Relaxed structures from a DFT study of cyclo[CH(Si)CHCHCHCH] adsorbed on Si-terminated tetragonal WSi2(112)

They can include metastable forms and reference structures, such as a clean host or a free molecule. Learned potentials proposed many of the starting structures, and made any amorphous part.

A slab (C5H5Si61W24), relaxed in rev-vdW-DF2 with the first 48 atoms held:
95
Lattice="12.8777 0 0 -3.2607 9.6582 0 0 0 25" pbc="T T F"
Si 3.079 3.092 6
Si 9.518 3.092 6
Si -0.154 6.311 6
Si 6.285 6.311 6
Si 3.051 9.531 6
Si 9.49 9.531 6
Si 5.51 2.3 6.67
Si 11.949 2.3 6.67
Si 2.276 5.519 6.67
Si 8.715 5.519 6.67
Si -0.957 8.739 6.67
Si 5.482 8.739 6.67
W 1.479 1.485 7.322
W 7.918 1.485 7.322
W 4.685 4.705 7.322
W 11.124 4.705 7.322
W 1.451 7.924 7.322
W 7.89 7.924 7.322
Si 3.887 0.671 7.973
Si 10.326 0.671 7.973
Si 0.654 3.89 7.973
Si 7.093 3.89 7.973
Si 3.86 7.109 7.973
Si 10.299 7.109 7.973
Si 3.085 3.098 8.643
Si 9.524 3.098 8.643
Si -0.148 6.317 8.643
Si 6.29 6.317 8.643
Si 3.057 9.537 8.643
Si 9.496 9.537 8.643
W 5.493 2.283 9.294
W 11.932 2.283 9.294
W 2.26 5.503 9.294
W 8.699 5.503 9.294
W -0.973 8.722 9.294
W 5.465 8.722 9.294
Si 1.462 1.468 9.946
Si 7.901 1.468 9.946
Si 4.668 4.688 9.946
Si 11.107 4.688 9.946
Si 1.435 7.907 9.946
Si 7.874 7.907 9.946
Si 3.893 0.676 10.616
Si 10.332 0.676 10.616
Si 0.66 3.896 10.616
Si 7.099 3.896 10.616
Si 3.866 7.115 10.616
Si 10.304 7.115 10.616
W 3.074 3.091 11.274
W 9.515 3.095 11.268
W -0.139 6.307 11.271
W 6.268 6.309 11.264
W 3.045 9.526 11.267
W 9.502 9.523 11.329
Si 5.489 2.313 11.877
Si 11.959 2.292 11.879
Si 2.279 5.507 11.882
Si 8.678 5.53 11.867
Si 5.486 8.716 11.857
Si -0.969 8.737 11.969
Si 7.873 1.474 12.719
Si 11.088 4.69 12.697
Si 1.474 7.912 12.668
Si 1.481 1.469 12.792
Si 4.696 4.704 12.764
Si 7.808 7.844 12.836
W 3.937 0.7 13.195
W 10.32 0.727 13.161
W 0.679 3.934 13.186
W 7.124 3.941 13.18
W 10.325 7.09 13.152
W 3.904 7.153 13.201
Si 3.098 3.057 13.88
Si 9.464 3.093 13.881
Si -0.175 6.266 13.881
Si 3.031 9.516 13.882
Si 9.353 9.632 13.939
Si 6.263 6.24 14.181
Si 5.474 8.863 14.322
Si 5.673 2.269 14.365
Si 11.815 2.549 14.378
Si 2.457 5.442 14.387
Si 8.85 5.516 14.442
Si -0.551 8.541 14.594
Si -2.697 8.081 15.443
C 6.781 6.269 16.148
C 8.308 5.972 16.239
H 6.157 5.462 16.567
C 8.97 7.271 16.79
C 6.626 7.58 16.821
H 8.512 5.12 16.909
H 5.652 8.027 17.038
C 7.809 8.146 17.142
H 7.928 9.135 17.589
H 9.619 7.069 17.659

A slab (C5H5Si61W24), relaxed in rev-vdW-DF2 with the first 48 atoms held:
95
Lattice="12.8777 0 0 -3.2607 9.6582 0 0 0 25" pbc="T T F"
Si 3.079 3.092 6
Si 9.518 3.092 6
Si -0.154 6.311 6
Si 6.285 6.311 6
Si 3.051 9.531 6
Si 9.49 9.531 6
Si 5.51 2.3 6.67
Si 11.949 2.3 6.67
Si 2.276 5.519 6.67
Si 8.715 5.519 6.67
Si -0.957 8.739 6.67
Si 5.482 8.739 6.67
W 1.479 1.485 7.322
W 7.918 1.485 7.322
W 4.685 4.705 7.322
W 11.124 4.705 7.322
W 1.451 7.924 7.322
W 7.89 7.924 7.322
Si 3.887 0.671 7.973
Si 10.326 0.671 7.973
Si 0.654 3.89 7.973
Si 7.093 3.89 7.973
Si 3.86 7.109 7.973
Si 10.299 7.109 7.973
Si 3.085 3.098 8.643
Si 9.524 3.098 8.643
Si -0.148 6.317 8.643
Si 6.29 6.317 8.643
Si 3.057 9.537 8.643
Si 9.496 9.537 8.643
W 5.493 2.283 9.294
W 11.932 2.283 9.294
W 2.26 5.503 9.294
W 8.699 5.503 9.294
W -0.973 8.722 9.294
W 5.465 8.722 9.294
Si 1.462 1.468 9.946
Si 7.901 1.468 9.946
Si 4.668 4.688 9.946
Si 11.107 4.688 9.946
Si 1.435 7.907 9.946
Si 7.874 7.907 9.946
Si 3.893 0.676 10.616
Si 10.332 0.676 10.616
Si 0.66 3.896 10.616
Si 7.099 3.896 10.616
Si 3.866 7.115 10.616
Si 10.304 7.115 10.616
W 3.071 3.088 11.267
W 9.528 3.082 11.334
W -0.161 6.31 11.275
W 6.281 6.313 11.269
W 3.039 9.532 11.28
W 9.505 9.526 11.271
Si 5.513 2.279 11.859
Si 2.255 5.531 11.877
Si 8.725 5.51 11.879
Si -0.955 8.726 11.883
Si 5.448 8.747 11.87
Si 11.935 2.297 11.97
Si 1.501 1.473 12.663
Si 4.636 4.697 12.712
Si 7.858 7.908 12.691
Si 7.851 1.425 12.808
Si 11.124 4.687 12.793
Si 1.457 7.92 12.762
W 10.354 0.647 13.153
W 3.931 0.714 13.198
W 0.703 3.92 13.196
W 7.087 3.947 13.163
W 3.89 7.159 13.179
W 10.324 7.154 13.187
Si 3.048 3.081 13.884
Si 9.38 3.197 13.947
Si -0.14 6.28 13.882
Si 6.231 6.309 13.884
Si 9.47 9.485 13.881
Si 3.022 9.462 14.147
Si 5.455 2.472 14.323
Si 2.416 5.51 14.367
Si 8.584 5.767 14.379
Si -0.783 8.671 14.39
Si 5.634 8.716 14.445
Si -0.518 2.103 14.594
Si 10.216 1.643 15.442
C 3.558 9.522 16.109
C 5.076 9.197 16.23
H 2.914 8.721 16.512
C 9.009 0.829 16.787
C 6.669 1.171 16.79
H 5.249 8.348 16.913
H 5.698 1.629 16.996
C 7.855 1.718 17.134
H 7.983 2.7 17.592
H 9.654 0.619 17.657

A slab (C5H5Si61W24), relaxed in rev-vdW-DF2 with the first 48 atoms held:
95
Lattice="12.8777 0 0 -3.2607 9.6582 0 0 0 25" pbc="T T F"
Si 3.079 3.092 6
Si 9.518 3.092 6
Si -0.154 6.311 6
Si 6.285 6.311 6
Si 3.051 9.531 6
Si 9.49 9.531 6
Si 5.51 2.3 6.67
Si 11.949 2.3 6.67
Si 2.276 5.519 6.67
Si 8.715 5.519 6.67
Si -0.957 8.739 6.67
Si 5.482 8.739 6.67
W 1.479 1.485 7.322
W 7.918 1.485 7.322
W 4.685 4.705 7.322
W 11.124 4.705 7.322
W 1.451 7.924 7.322
W 7.89 7.924 7.322
Si 3.887 0.671 7.973
Si 10.326 0.671 7.973
Si 0.654 3.89 7.973
Si 7.093 3.89 7.973
Si 3.86 7.109 7.973
Si 10.299 7.109 7.973
Si 3.085 3.098 8.643
Si 9.524 3.098 8.643
Si -0.148 6.317 8.643
Si 6.29 6.317 8.643
Si 3.057 9.537 8.643
Si 9.496 9.537 8.643
W 5.493 2.283 9.294
W 11.932 2.283 9.294
W 2.26 5.503 9.294
W 8.699 5.503 9.294
W -0.973 8.722 9.294
W 5.465 8.722 9.294
Si 1.462 1.468 9.946
Si 7.901 1.468 9.946
Si 4.668 4.688 9.946
Si 11.107 4.688 9.946
Si 1.435 7.907 9.946
Si 7.874 7.907 9.946
Si 3.893 0.676 10.616
Si 10.332 0.676 10.616
Si 0.66 3.896 10.616
Si 7.099 3.896 10.616
Si 3.866 7.115 10.616
Si 10.304 7.115 10.616
W 3.092 3.091 11.316
W 9.512 3.098 11.294
W -0.165 6.315 11.291
W 6.287 6.304 11.282
W 3.04 9.531 11.271
W 9.503 9.53 11.303
Si 5.495 2.304 11.882
Si 11.933 2.275 11.934
Si 2.276 5.502 11.888
Si 8.713 5.509 11.889
Si -0.973 8.73 11.898
Si 5.475 8.728 11.882
Si 1.499 1.464 12.58
Si 7.883 1.429 12.698
Si 4.675 4.703 12.738
Si 11.106 4.705 12.708
Si 1.425 7.896 12.693
Si 7.854 7.904 12.723
W 0.71 3.893 13.146
W 3.923 0.705 13.192
W 10.33 0.689 13.171
W 7.111 3.926 13.187
W 3.873 7.142 13.17
W 10.346 7.155 13.217
Si 9.373 3.05 13.891
Si -0.156 6.239 13.926
Si 6.234 6.307 13.897
Si 3.041 9.455 13.892
Si 9.41 9.53 13.948
Si 3.072 3.049 14.006
Si 5.803 2.124 14.37
Si 8.615 5.754 14.398
Si -0.689 8.615 14.4
Si 5.55 8.77 14.391
Si 11.594 2.686 14.499
Si 2.209 5.69 14.475
Si 0.855 1.981 14.974
C 3.075 3.501 15.938
C 2.587 4.94 16.236
H 4.064 3.288 16.373
C 1.967 2.56 16.489
H 3.374 5.572 16.678
H 2.359 1.681 17.022
C 1.397 4.757 17.121
C 1.071 3.463 17.282
H 0.862 5.596 17.57
H 0.226 3.092 17.864

A slab (C5H5Si61W24), relaxed in rev-vdW-DF2 with the first 48 atoms held:
95
Lattice="12.8777 0 0 -3.2607 9.6582 0 0 0 25" pbc="T T F"
Si 3.079 3.092 6
Si 9.518 3.092 6
Si -0.154 6.311 6
Si 6.285 6.311 6
Si 3.051 9.531 6
Si 9.49 9.531 6
Si 5.51 2.3 6.67
Si 11.949 2.3 6.67
Si 2.276 5.519 6.67
Si 8.715 5.519 6.67
Si -0.957 8.739 6.67
Si 5.482 8.739 6.67
W 1.479 1.485 7.322
W 7.918 1.485 7.322
W 4.685 4.705 7.322
W 11.124 4.705 7.322
W 1.451 7.924 7.322
W 7.89 7.924 7.322
Si 3.887 0.671 7.973
Si 10.326 0.671 7.973
Si 0.654 3.89 7.973
Si 7.093 3.89 7.973
Si 3.86 7.109 7.973
Si 10.299 7.109 7.973
Si 3.085 3.098 8.643
Si 9.524 3.098 8.643
Si -0.148 6.317 8.643
Si 6.29 6.317 8.643
Si 3.057 9.537 8.643
Si 9.496 9.537 8.643
W 5.493 2.283 9.294
W 11.932 2.283 9.294
W 2.26 5.503 9.294
W 8.699 5.503 9.294
W -0.973 8.722 9.294
W 5.465 8.722 9.294
Si 1.462 1.468 9.946
Si 7.901 1.468 9.946
Si 4.668 4.688 9.946
Si 11.107 4.688 9.946
Si 1.435 7.907 9.946
Si 7.874 7.907 9.946
Si 3.893 0.676 10.616
Si 10.332 0.676 10.616
Si 0.66 3.896 10.616
Si 7.099 3.896 10.616
Si 3.866 7.115 10.616
Si 10.304 7.115 10.616
W 3.081 3.09 11.266
W 9.517 3.09 11.277
W -0.164 6.309 11.312
W 6.279 6.308 11.272
W 3.054 9.525 11.271
W 9.485 9.539 11.271
Si 5.513 2.299 11.875
Si 11.939 2.294 11.881
Si 2.266 5.527 11.886
Si 8.699 5.518 11.866
Si 5.476 8.734 11.877
Si -0.948 8.714 11.957
Si 1.472 1.481 12.642
Si 4.675 4.669 12.749
Si 11.109 4.685 12.722
Si 7.872 7.89 12.75
Si 7.901 1.453 12.764
Si 1.414 7.907 12.834
W 3.923 0.718 13.18
W 10.372 0.704 13.195
W 0.696 3.878 13.178
W 7.127 3.924 13.193
W 3.899 7.139 13.178
W 10.291 7.142 13.169
Si 3.078 3.032 13.879
Si 9.509 3.092 13.877
Si 6.303 6.276 13.88
Si 3.051 9.487 13.884
Si 9.45 9.492 13.892
Si -0.028 6.178 13.989
Si 5.673 2.248 14.363
Si 11.965 2.377 14.395
Si 2.547 5.379 14.393
Si 5.633 8.69 14.387
Si 8.889 5.505 14.467
Si -1.126 9.173 14.562
Si -1.552 7.09 15.467
C 8.989 5.583 16.498
H 6.781 6.042 16.642
H 8.988 4.525 16.796
C 7.804 6.387 16.784
C 10.17 6.426 16.98
C 8.185 7.651 17.256
C 9.56 7.682 17.44
H 7.502 8.473 17.465
H 10.856 5.917 17.671
H -2.748 8.53 17.82

A slab (C5H5Si61W24), relaxed in rev-vdW-DF2 with the first 48 atoms held:
95
Lattice="12.8777 0 0 -3.2607 9.6582 0 0 0 25" pbc="T T F"
Si 3.079 3.092 6
Si 9.518 3.092 6
Si -0.154 6.311 6
Si 6.285 6.311 6
Si 3.051 9.531 6
Si 9.49 9.531 6
Si 5.51 2.3 6.67
Si 11.949 2.3 6.67
Si 2.276 5.519 6.67
Si 8.715 5.519 6.67
Si -0.957 8.739 6.67
Si 5.482 8.739 6.67
W 1.479 1.485 7.322
W 7.918 1.485 7.322
W 4.685 4.705 7.322
W 11.124 4.705 7.322
W 1.451 7.924 7.322
W 7.89 7.924 7.322
Si 3.887 0.671 7.973
Si 10.326 0.671 7.973
Si 0.654 3.89 7.973
Si 7.093 3.89 7.973
Si 3.86 7.109 7.973
Si 10.299 7.109 7.973
Si 3.085 3.098 8.643
Si 9.524 3.098 8.643
Si -0.148 6.317 8.643
Si 6.29 6.317 8.643
Si 3.057 9.537 8.643
Si 9.496 9.537 8.643
W 5.493 2.283 9.294
W 11.932 2.283 9.294
W 2.26 5.503 9.294
W 8.699 5.503 9.294
W -0.973 8.722 9.294
W 5.465 8.722 9.294
Si 1.462 1.468 9.946
Si 7.901 1.468 9.946
Si 4.668 4.688 9.946
Si 11.107 4.688 9.946
Si 1.435 7.907 9.946
Si 7.874 7.907 9.946
Si 3.893 0.676 10.616
Si 10.332 0.676 10.616
Si 0.66 3.896 10.616
Si 7.099 3.896 10.616
Si 3.866 7.115 10.616
Si 10.304 7.115 10.616
W 3.076 3.091 11.276
W 9.519 3.089 11.266
W -0.161 6.303 11.306
W 6.286 6.313 11.275
W 3.046 9.533 11.276
W 9.487 9.527 11.28
Si 5.506 2.296 11.875
Si 11.937 2.281 11.912
Si 2.271 5.514 11.894
Si 8.703 5.511 11.887
Si -0.968 8.739 11.901
Si 5.483 8.736 11.888
Si 11.105 4.682 12.501
Si 4.651 4.679 12.742
Si 1.454 7.933 12.724
Si 1.455 1.466 12.751
Si 7.874 1.458 12.752
Si 7.862 7.91 12.754
W 3.91 0.712 13.194
W 10.361 0.707 13.198
W 0.658 3.929 13.19
W 7.133 3.918 13.197
W 3.887 7.143 13.183
W 10.332 7.101 13.221
Si 3.042 3.09 13.89
Si 9.483 3.078 13.882
Si -0.093 6.346 13.92
Si 6.203 6.314 13.853
Si 3.008 9.536 13.894
Si 9.495 9.461 13.894
Si 5.498 2.457 14.379
Si 2.372 5.543 14.425
Si -0.878 8.764 14.428
Si 5.384 8.969 14.408
Si -0.715 2.151 14.493
Si 8.464 5.883 14.562
Si 11.168 4.741 14.889
H 7.661 8.237 16.39
C 8.244 6.035 16.533
H 7.264 5.567 16.71
C 8.377 7.496 16.742
C 9.411 5.453 17.226
H 9.572 4.386 17.362
C 9.563 7.735 17.386
H -2.91 8.716 17.632
C 10.196 6.477 17.696
H -1.731 6.365 18.214
